Relaxed structures: amorphous As27Si8Se65

A learned potential made each cell by melting and quenching, and DFT then relaxed it at 0 K.

A cell of the glass, with its volume free (As26Se63Si8), relaxed in r2SCAN+rVV10:
97
Lattice="14.2762 0 0 0 14.2762 0 0 0 14.2762" pbc="T T T"
Se 7.444 14.025 0.018
Se 11.22 9.469 0.343
As 11.07 11.887 0.257
As 6.006 12.036 0.265
Se 4.044 9.333 0.784
Se 7.689 10.375 0.9
Si 1.783 9.576 1.117
Se 11.528 6.079 1.218
Se 0.734 7.571 1.248
Se 7.99 6.696 1.326
As 5.943 2.919 1.466
Se 12.904 11.712 1.806
Se 7.378 1.014 1.985
Si 2.277 2.431 2.12
Se 12.024 0.927 2.396
Se 5.29 12.488 2.519
Se 0.412 3.627 2.734
Si 4.054 10.553 2.714
Se 1.566 0.337 2.787
Se 6.165 6.68 2.794
As 9.757 6.159 2.867
Se 1.807 10.909 2.972
Se 4.231 3.027 3.192
Se 9.218 3.852 3.235
Se 9.606 12.618 3.319
Si 13.992 1.544 3.413
As 11.952 13.045 3.557
As 6.777 8.697 3.99
As 13.741 6.431 4.61
Se 4.533 9.332 4.579
Se 11.05 3.866 4.785
Se 13.652 8.776 4.844
Se 7.903 1.2 5.201
Se 9.932 9.665 5.24
As 11.195 1.522 5.373
Se 1.689 5.889 5.466
Se 13.604 1.411 5.675
As 9.604 12.01 5.69
Se 4.56 13.763 5.66
As 3.343 1.623 5.917
As 6.189 4.185 5.961
Se 7.238 11.77 6.063
Se 7.305 7.742 6.163
Si 6.686 13.962 6.419
Se 5.462 6.377 6.732
Se 10.655 6.624 6.658
Se 12.849 5.784 6.796
Se 2.213 7.748 6.828
As 14.266 8.657 7.192
Si 8.5 1.894 7.309
As 11.062 8.953 7.269
Se 4.583 3.05 7.391
Se 0.682 10.944 7.389
Se 8.084 4.106 7.478
Se 2.205 0.471 7.701
Se 10.705 1.573 7.784
Se 7.162 0.472 8.523
Se 11.628 12.043 8.663
As 0.882 2.178 8.768
Se 9.338 9.156 8.928
As 13.807 11.41 9.504
Se 0.302 5.916 9.699
Se 13.685 0.56 9.847
Se 3.741 5.461 9.861
Se 5.824 8.465 9.934
Se 3.049 10.806 9.982
Se 12.939 9.282 10.31
As 6.242 11.712 10.278
As 10.777 10.501 10.359
Se 12.947 4.443 10.509
As 2.936 13.156 10.496
Se 2.16 2.4 10.835
Se 7.428 5.314 10.83
Si 5.448 6.465 11.004
As 4.837 10.052 11.445
Se 5.131 13.53 11.398
As 1.944 5.581 11.47
Si 0.653 0.943 11.747
Se 2.087 7.942 11.938
Se 8.085 11.693 11.862
Se 10.561 14.145 11.973
Se 5.656 2.697 12.129
As 11.64 2.071 12.23
Se 12.208 12.587 12.515
Se 1.794 13.469 12.638
Se 12.819 5.124 12.784
Se 9.984 8.62 12.803
As 7.708 9.513 12.952
As 6.821 4.594 13.06
As 0.046 8.211 13.223
Se 5.109 6.375 13.254
Se 13.617 1.565 13.496
As 10.493 5.213 13.486
Se 0.719 10.505 13.589
As 4.701 1.596 14.032
Se 10.176 2.827 13.983
Se 2.624 2.88 14.203

A cell of the glass, with its volume free (As28Se67Si8), relaxed in r2SCAN+rVV10:
103
Lattice="14.4755 0 0 0 14.4755 0 0 0 14.4755" pbc="T T T"
Se 9.181 7.098 0.03
Se 0.45 2.985 0.353
As 5.242 5.856 0.377
Se 3.561 7.568 0.378
Se 11.192 2.648 0.509
Se 5.41 8.997 0.653
As 8.179 11.106 0.733
As 11.276 8.035 0.92
Se 1.846 12.756 0.892
Se 8.99 0.311 1.053
Se 12.196 5.797 1.119
As 0.07 6.293 1.287
Se 13.226 14.239 1.389
Se 14.351 8.713 1.5
Se 10.341 11.409 1.666
As 5.07 2.877 1.799
As 7.306 13.244 1.804
As 2.448 10.71 2.111
As 3.475 1.057 2.359
Se 11.765 2.946 2.754
Se 4.289 11.976 3.022
As 7.869 7.842 3.082
As 11.686 0.582 3.16
Se 8.307 4.151 3.178
Se 4.517 4.601 3.395
Se 1.621 2.11 3.485
Se 10.156 7.989 3.558
Se 7.467 10.172 3.733
As 14.444 8.709 3.935
Se 1.811 7.124 4.081
Se 1.103 10.841 4.108
As 0.771 14.347 4.057
Se 4.996 0.735 4.237
As 5.134 10.125 4.333
Si 6.553 4.871 4.457
Se 8.423 0.679 4.568
Se 13.163 0.477 5.078
Si 8.644 2.886 5.092
Se 12.276 6.167 5.127
Se 6.676 7.048 5.089
Se 9.722 12.089 5.552
As 3.402 1.413 5.916
Se 13.958 4.684 6
Se 10.622 3.013 6.106
Si 1.175 6.197 6.088
Se 5.2 11.679 6.216
Se 1.927 13.988 6.156
As 10.19 5.705 6.345
As 9.945 14.463 6.296
Se 6.88 3.651 6.36
Se 3.091 5.032 6.623
Se 9.421 8.128 7.2
Si 8.599 11.951 7.503
Se 4.968 0.612 7.591
Se 0.712 7.859 7.567
As 11.611 10.067 7.665
Se 6.727 10.616 7.665
Se 13.699 11.555 7.778
As 3.049 8.408 7.92
Se 8.275 14.135 8.066
Se 10.797 5.218 8.646
Si 2.999 4.999 8.916
Se 12.219 0.283 9.09
Si 10.394 7.426 9.08
Se 2.562 10.436 9.143
Se 9.925 11.064 9.128
As 3.703 1.596 9.383
Se 0.967 4.023 9.39
Se 12.367 8.552 9.371
Se 4.767 3.766 9.639
Si 13.515 12.917 9.552
Se 8.888 2.483 9.79
Se 3.523 7.009 9.839
Se 5.428 13.003 9.986
Se 1.245 13.417 10.083
As 10.676 13.645 10.561
Se 8.974 7.893 10.832
Se 1.087 9.629 10.809
Se 5.125 0.618 11.096
As 8.544 4.478 11.116
Se 5.307 9.608 11.297
Se 12.406 12.121 11.387
Se 1.51 3.216 11.549
As 8.244 1.162 11.708
Se 10.817 4.925 11.93
As 6.074 11.74 11.931
Se 1.12 14.099 12.327
Se 10.626 0.855 12.395
Si 10.332 7.1 12.502
Se 6.018 6.346 12.584
Se 2.149 10.333 12.774
As 14.296 4.293 12.87
Se 12.109 8.37 12.946
Se 7.697 3.11 12.968
Se 8.882 12.046 13.022
As 6.701 8.582 13.083
Se 0.898 6.365 13.469
As 0.539 11.999 13.469
Se 4.599 12.45 13.739
As 13.154 1.471 14.148
Se 3.961 3.886 14.357
As 10.5 13.229 14.396
Se 6.017 14.172 14.432

A cell of the glass, with its volume free (As26Se63Si8), relaxed in r2SCAN+rVV10:
97
Lattice="14.1977 0 0 0 14.1977 0 0 0 14.1977" pbc="T T T"
Se 13.043 1.705 0.167
Se 8.92 11.106 0.424
Se 4.276 8.936 0.483
Se 2.184 2.887 0.823
Se 10.196 4.378 1.116
Si 8.115 0.431 1.161
Se 3.457 11.022 1.285
Se 11.053 7.706 1.45
Se 7.234 2.519 1.555
Se 13.782 11.118 1.587
Se 1.997 13.706 1.6
Se 10.337 0.18 1.746
Se 6.848 6.224 1.896
As 7.038 11.051 1.955
Se 4.557 5.818 2.266
Se 6.585 13.428 2.339
Se 13.626 5.13 2.414
Si 1.553 10.309 2.472
Si 1.922 1.535 2.641
As 11.287 5.725 2.78
Se 1.749 8.057 2.775
As 4.188 8.148 2.763
As 9.013 3.333 2.954
As 11.112 9.575 2.99
Se 14.081 1.474 3.688
Se 7.917 5.363 3.796
Se 3.757 1.805 3.974
Se 8.288 11.237 3.993
Si 13.887 3.711 4.178
Se 12.978 8.775 4.312
Se 9.195 9.109 4.41
Se 1.516 11.479 4.45
Se 12.018 12.364 4.908
Se 1.66 4.28 5.171
Si 13.638 10.788 5.184
Se 7.705 1.758 5.513
As 2.909 0.337 5.717
Se 12.201 3.725 5.743
Se 4.542 10.089 5.882
Se 5.013 13.379 5.919
Se 5.679 4.857 6.102
Se 12.66 6.005 6.21
As 9.874 1.023 6.302
Se 1.679 7.645 6.573
Si 0.678 5.618 6.746
Se 5.415 8.078 6.672
Se 8.993 13.035 6.783
As 10.994 11.689 7.055
Se 7.691 4.96 7.334
Se 13.834 10.395 7.396
Se 3.219 1.748 7.622
As 4.364 11.798 7.608
As 0.794 2.253 7.736
As 7.306 2.638 7.776
Se 4.027 4.896 7.761
As 3.608 7.275 8.067
As 0.081 12.754 8.173
Se 9.565 2.078 8.453
Se 8.723 8.444 8.45
Se 11.965 13.365 8.497
As 6.662 11.531 8.56
Se 0.817 4.47 8.746
As 2.05 9.711 9.536
Se 0.187 1.083 9.734
Se 11.188 5.979 9.706
Se 6.583 13.629 9.799
Se 0.66 7.743 9.882
Si 10.272 8.035 10.103
Se 11.889 9.649 10.235
Se 0.825 11.701 10.25
Si 7.337 8.367 10.268
Se 5.843 10.1 10.312
As 2.82 0.23 10.413
Se 5.81 6.742 10.651
Se 3.355 2.564 10.972
Se 7.364 3.187 10.969
Se 11.633 2.778 11.059
Se 9.374 11.942 11.095
Se 4.862 13.288 11.381
Se 2.851 9.496 11.822
As 10.979 4.972 11.902
Se 8.914 8.136 11.956
As 5.376 2.303 12.212
As 7.033 5.257 12.151
As 1.366 7.623 12.177
As 13.71 2.917 12.29
As 10.946 10.578 12.265
Se 12.559 12.386 12.635
Se 1.791 13.915 12.573
As 7.668 12.065 12.793
Se 13.163 5.236 12.918
Se 7.987 0.302 13.108
Se 4.962 4.511 13.127
Se 13.747 8.655 13.437
As 0.265 10.917 13.493
As 11.171 0.485 13.68
As 3.217 0.777 14.134

A cell of the glass, with its volume free (As28Se67Si8), relaxed in r2SCAN+rVV10:
103
Lattice="14.5849 0 0 0 14.5849 0 0 0 14.5849" pbc="T T T"
Si 10.973 10.758 0.275
Se 1.744 8.062 0.445
As 10.278 1.963 0.495
Se 6.196 2.967 0.717
Se 9.789 4.357 0.684
Se 12.613 9.242 0.775
Se 6.757 6.39 0.899
As 0.83 12.984 0.915
Se 8.867 10.358 1.092
Se 13.488 5.792 1.182
Si 2.129 10.109 1.326
Si 7.704 4.443 1.601
Se 11.569 12.547 1.637
As 13.63 2.42 1.848
Se 8.075 13.999 1.862
Se 2.715 14.17 1.873
Se 1.275 3.114 2.278
Si 9.419 12.196 2.298
Se 6.236 12.627 2.462
Se 0.56 11.17 2.574
Se 3.885 9.616 2.695
Se 13.9 0.307 2.914
Se 12.38 5.673 3.215
Se 4.453 5.011 3.362
As 1.643 0.979 3.503
Se 8.478 7.855 3.601
Se 4.798 1.456 3.679
Se 7.895 3.938 3.834
Se 10.732 1.656 4.016
Se 12.472 3.353 3.977
Se 11.967 9.166 4.302
As 3.653 11.364 4.373
Se 9.245 11.782 4.559
Si 7.01 12.273 4.587
As 4.954 7.012 4.659
Si 8.243 5.955 4.861
As 1.83 5.243 4.956
As 4.925 3.44 5.117
Si 10.128 8.142 5.183
Se 13.595 12.432 5.276
Se 5.741 10.617 5.465
Se 4.84 0.168 5.671
Se 7.108 14.173 5.841
Se 10.309 5.922 5.868
Se 2.726 3.338 6.137
Se 2.988 7.066 6.068
Se 2.203 10.457 6.076
As 11.998 10.796 6.169
As 11.086 0.823 6.261
Se 14.456 5.226 6.397
Se 6.516 6.18 6.352
Se 13.389 1.293 6.67
Se 9.579 9.23 7.114
Se 1.65 14.174 7.107
Se 8.185 2.804 7.169
As 13.908 13.584 7.356
Se 10.463 2.711 7.652
As 2.843 12.141 7.7
Se 13.372 9.668 7.766
As 11.552 8.103 8.19
As 0.878 5.874 8.466
As 6.101 11.247 8.996
Se 7.333 1.59 9.053
Se 4.583 9.337 9.306
As 5.137 2.556 9.498
Se 8.236 7.052 9.549
Se 1.419 11.399 9.452
Se 1.807 3.912 9.563
Se 5.517 4.907 9.592
Se 13.328 5.507 9.576
As 7.86 4.729 10.152
Se 8.005 10.663 10.345
Se 11.277 8.958 10.363
Se 5.018 12.866 10.429
Se 13.279 2.001 10.457
Se 10.542 14.316 10.718
As 3.105 10.323 10.926
As 14.517 4.021 11.084
Si 9.915 7.264 11.115
Se 2.007 8.178 11.291
As 0.346 0.459 11.356
Se 10.902 5.345 11.594
As 10.049 1.915 11.672
As 6.978 8.974 11.743
Se 5.689 1.953 11.783
Se 13.72 13.04 11.81
As 3.862 0.475 12.26
As 6.47 12.558 12.401
Se 7.959 4.71 12.573
Se 13.723 7.041 12.602
Se 10.807 11.328 12.657
As 11.554 13.632 12.789
Se 8.992 8.295 12.974
As 0.547 8.942 13.097
Se 11.899 2.254 13.261
Se 5.771 10.444 13.314
Se 2.699 2.27 13.351
Se 8.741 1.015 13.5
Se 0.658 1.138 13.68
As 5.838 4.843 13.761
Se 5.167 13.941 13.951
Se 2.402 11.596 14.203
As 12.002 7.13 14.267

A cell of the glass, with its volume free (As26Se63Si8), relaxed in r2SCAN+rVV10:
97
Lattice="14.2162 0 0 0 14.2162 0 0 0 14.2162" pbc="T T T"
Si 0.694 1.566 0.341
Se 12.751 2.383 0.277
Si 12.398 0.15 0.402
As 2.033 6.528 0.629
Se 12.082 10.499 0.679
Se 4.662 0.599 0.961
Se 8.46 0.624 1.029
Se 3.733 4.828 0.965
Se 4.733 10.622 0.993
As 10.324 12.176 1.007
Se 7.882 9.079 1.136
As 6.083 7.433 1.278
Se 0.196 5.348 1.644
Se 9.609 3.994 2.241
Se 11.094 7.308 2.29
Se 11.622 13.656 2.411
As 6.539 0.717 2.524
Se 1.45 1.984 2.451
Si 3.099 0.424 2.66
Se 2.408 7.756 2.694
Si 11.666 9.463 2.682
Se 6.164 3.088 2.799
Se 2.136 12.545 2.78
Se 6.605 6.619 3.522
Se 5.848 11.953 3.522
Se 9.927 10.568 3.742
As 0.701 6.416 3.769
Se 11.299 4.257 3.867
Se 13.551 9.744 3.912
As 8.14 3.587 4.072
Se 9.012 1.31 4.487
As 5.541 8.504 4.547
As 3.579 11.595 4.472
Se 4.124 0.987 4.656
Se 2.19 4.72 4.742
As 11.194 2.067 5.08
Se 7.008 12.838 5.423
Se 12.474 8.946 5.852
Se 11.876 12.732 5.893
Se 7.414 9.148 5.98
As 10.733 10.611 6.017
Se 3.328 13.423 6.001
Se 13.081 5.224 6.251
Si 0.838 4.102 6.46
Se 0.537 1.821 6.599
Se 2.194 7.661 6.621
Se 4.876 5.383 6.83
As 4.64 7.776 6.794
Se 1.227 11.077 6.826
As 6.093 11.085 6.761
Se 6.229 2.601 7.033
Se 10.29 2.803 7.187
As 7.163 4.906 7.446
As 12.052 4.131 8.208
Se 12.235 12.861 8.192
As 8.2 13.913 8.236
As 1.37 9.184 8.325
As 0.494 12.843 8.288
Se 1.716 4.443 8.549
Se 10.392 5.816 8.546
Si 1.18 2.232 8.763
Se 6.522 1.305 8.934
Se 6.969 11.883 8.851
Se 11.943 9.157 9.144
Se 8.323 8.381 9.384
Se 3.454 9.666 9.492
As 9.828 10.311 9.513
Se 2.979 1.089 9.565
Se 7.154 5.105 9.832
As 4.83 4.518 10.196
Se 13.801 1.636 10.274
As 11.311 7.164 10.342
Se 9.418 13.855 10.313
Se 13.459 6.083 10.374
Se 0.419 11.72 10.44
Si 2.511 11.011 11.063
As 1.485 0.587 11.434
Se 4.052 6.318 11.66
Se 4.108 12.52 11.724
As 8.261 8.294 11.813
Se 7.531 13.727 11.782
Se 9.709 10.241 11.956
Se 5.339 3.136 12.125
Se 6.074 9.327 12.109
As 13.446 5.707 12.782
Se 2.118 2.366 13.004
Se 1.913 10.137 13.078
Se 7.693 1.38 13.154
Se 10.962 13.389 13.188
Si 5.014 5.057 13.307
Se 11.139 5.335 13.344
Se 13.258 8.054 13.366
As 6.791 10.712 13.934
As 3.195 12.043 13.972
Se 7.075 5.705 14.114
As 10.989 7.688 14.073
Se 0.279 13.559 14.171

A cell of the glass, with its volume free (As28Se67Si8), relaxed in r2SCAN+rVV10:
103
Lattice="14.5645 0 0 0 14.5645 0 0 0 14.5645" pbc="T T T"
Se 10.951 4.462 0.026
Se 12.874 12.09 0.045
Se 1.418 5.204 0.27
Se 4.068 2.654 0.815
As 10.687 11.343 0.762
Se 7.602 9.27 0.964
Se 5.024 6.274 1.089
Si 12.324 14.032 1.148
Se 4.522 11.075 1.152
As 9.041 5.158 1.355
As 1.791 2.122 1.506
Se 0.938 9.858 1.521
Se 10.108 13.669 1.516
Se 5.25 13.215 1.729
Se 10.079 7.259 1.987
As 1.069 13.608 2.41
As 1.967 7.872 2.542
Se 13.554 3.633 2.603
As 1.299 4.28 2.553
Se 6.057 3.249 3.012
Se 9.742 3.591 3.013
As 13.731 9.63 3.082
Se 13.388 14.057 3.183
As 4.809 5.319 3.325
As 7.05 12.614 3.25
Se 2.241 0.858 3.467
Se 14.449 7.355 3.645
Se 7.573 0.367 3.666
As 5.218 8.749 3.688
Se 1.969 12.085 4.11
Se 6.49 6.727 4.319
Se 7.888 3.705 4.5
Se 3.026 8.453 4.635
Se 0.103 11.021 4.931
As 13.324 3.918 4.982
Se 11.626 5.674 5.083
As 5.46 12.155 5.122
Se 11.907 1.975 5.239
Se 10.093 9.21 5.306
Se 6.212 9.877 5.563
Se 11.59 11.023 5.618
Si 7.282 0.58 5.925
As 4.992 3.89 6.257
As 10.119 3.053 6.441
Se 2.646 3.296 6.551
Se 5.399 1.563 6.787
Se 6.843 13.088 6.872
Se 1.764 5.43 6.972
Se 12.6 6.591 7.007
Se 9.246 0.871 7.07
Se 12.757 13.83 7.385
As 10.745 12.349 7.515
As 10.22 8.627 7.629
Se 9.016 6.523 7.651
Se 5.546 7.121 7.834
Se 8.454 10.266 7.998
Se 5.805 4.805 8.342
Se 11.002 3.442 8.659
As 11.034 5.833 8.766
Se 0.078 2.327 8.979
Se 0.956 11.724 8.994
Si 13.448 12.717 9.218
Se 1.693 5.719 9.313
Se 3.193 0.324 9.365
As 14.054 4.611 9.412
Se 11.704 11.263 9.49
Se 4.272 7.892 9.656
As 2.345 2.563 9.803
Se 6.807 2.004 10.269
Se 8.962 13.488 10.309
Se 13.148 7.925 10.361
As 8.393 10.594 10.407
Se 6.039 11.155 10.454
As 0.823 8.895 10.658
As 6.724 14.265 10.992
Se 8.039 5.122 11.13
Si 5.754 8.955 11.059
Se 13.867 13.919 11.129
Se 7.884 8.23 11.168
Si 0.905 12.299 11.225
As 3.693 0.328 11.71
Si 8.137 2.955 11.812
Se 13.52 4.423 11.814
Se 10.246 2.086 11.886
Si 13.775 6.65 12.149
Se 2.019 1.993 12.172
Se 1.455 7.107 12.201
Se 4.418 4.993 12.404
Se 0.278 10.448 12.405
Se 2.796 12.742 12.399
As 9.698 13.635 12.641
Se 4.658 8.82 13.061
As 6.731 5.436 13.179
Se 9.415 11.284 13.258
Se 7.455 14.298 13.304
Se 11.284 8.98 13.499
Se 7.243 3.131 13.911
As 6.145 10.516 13.989
Se 12.9 7.346 14.164
As 10.388 2.138 14.336
Se 12.695 1.336 14.42
As 9.186 7.835 14.382
Si 3.668 4.781 14.548
